Relaxed structures from a DFT study of the reaction O-H* + SiMe3(NMe2) → O-SiMe3* + HNMe2 (first ligand exchange) on hydroxylated MgO(111), with 13.1 bridging OH per nm²

They can include metastable forms and reference structures, such as a clean host or a free molecule. Learned potentials proposed many of the starting structures, and made any amorphous part.

A slab (C3H32Mg36O48Si), relaxed in r2SCAN+rVV10 with the first 36 atoms held:
120
Lattice="10.2758 0 0 -5.1379 8.8991 0 0 0 27.5" pbc="T T F"
H 0.854 1.482 6
H 5.992 1.482 6
H 3.423 2.966 6
H 8.561 2.966 6
H 0.854 4.449 6
H 5.992 4.449 6
H -1.714 5.932 6
H 3.423 5.932 6
H 0.854 7.415 6
H 5.992 7.415 6
H -1.714 8.898 6
H 3.424 8.898 6
O 0.855 1.48 6.954
O 5.993 1.48 6.954
O 3.424 2.963 6.954
O 8.562 2.963 6.954
O 0.855 4.446 6.954
O 5.993 4.446 6.954
O -1.714 5.929 6.954
O 3.424 5.929 6.954
O 0.855 7.412 6.954
O 5.993 7.412 6.954
O -1.714 8.896 6.954
O 3.424 8.896 6.954
Mg 2.567 1.48 8.016
Mg 7.705 1.48 8.016
Mg -0.002 2.963 8.016
Mg 5.136 2.963 8.016
Mg 2.567 4.446 8.016
Mg 7.705 4.446 8.016
Mg -0.002 5.93 8.016
Mg 5.136 5.93 8.016
Mg -2.57 7.413 8.016
Mg 2.567 7.413 8.016
Mg -0.002 8.896 8.016
Mg 5.136 8.896 8.016
O 4.28 1.48 9.233
O 9.418 1.478 9.229
O 1.715 2.967 9.237
O 6.847 2.963 9.229
O -0.857 4.448 9.229
O 4.279 4.449 9.239
O 1.713 5.929 9.239
O 6.844 5.931 9.238
O -0.858 7.413 9.233
O 4.278 7.411 9.239
O -3.427 8.896 9.233
O 1.712 8.891 9.238
Mg 0.856 1.479 10.442
Mg 5.99 1.48 10.441
Mg 8.561 2.964 10.434
Mg 0.855 4.45 10.449
Mg 5.989 4.445 10.449
Mg -1.714 5.932 10.442
Mg -1.714 8.896 10.446
Mg 3.427 2.965 10.45
Mg 3.423 5.93 10.455
Mg 0.854 7.409 10.451
Mg 5.989 7.415 10.452
Mg 3.426 8.894 10.45
O 7.702 1.482 11.641
O -0.002 2.959 11.64
O -2.567 4.449 11.64
O 2.566 1.48 11.656
O 5.131 2.963 11.653
O 2.578 4.458 11.685
O 0 5.935 11.655
O 5.121 5.933 11.686
O -2.57 7.413 11.658
O 2.572 7.398 11.686
O -0.001 8.897 11.657
O 5.14 8.892 11.656
Mg 6.844 0.004 12.87
Mg -0.855 1.485 12.858
Mg 4.279 1.483 12.876
Mg 1.707 2.956 12.869
Mg 6.852 2.958 12.855
Mg -0.864 4.446 12.856
Mg 4.278 4.452 12.904
Mg -3.419 5.93 12.87
Mg 1.716 5.928 12.905
Mg -0.856 7.413 12.88
Mg 4.276 7.409 12.906
Mg -3.428 8.894 12.879
O 3.424 0 13.94
O 8.558 0.013 13.895
O 0.852 1.479 13.938
O 5.991 1.485 13.936
O 3.417 2.966 13.944
O 8.561 2.964 13.925
O 0.841 4.435 13.892
O 6.008 4.441 13.893
O -1.711 5.928 13.937
O 0.861 7.416 13.946
O 5.993 7.406 13.946
O 3.423 5.927 14.174
H 8.557 0.073 14.845
H 0.786 4.396 14.841
H 6.065 4.405 14.842
H 3.431 0.014 14.894
H 0.831 1.489 14.892
H 6.011 1.508 14.889
H 3.39 2.903 14.895
H -1.712 2.965 14.879
H -1.704 5.901 14.89
H -4.213 7.412 14.898
H 0.821 7.47 14.898
Si 3.421 5.921 15.794
H 4.882 3.923 16.331
H 0.962 5.641 16.335
H 4.41 8.188 16.336
H 1.811 4.087 16.448
H 5.812 5.431 16.451
H 2.64 8.23 16.451
C 4.832 4.975 16.625
C 1.901 5.163 16.625
C 3.526 7.614 16.628
H 4.661 4.998 17.705
H 2.009 5.296 17.706
H 3.589 7.454 17.708
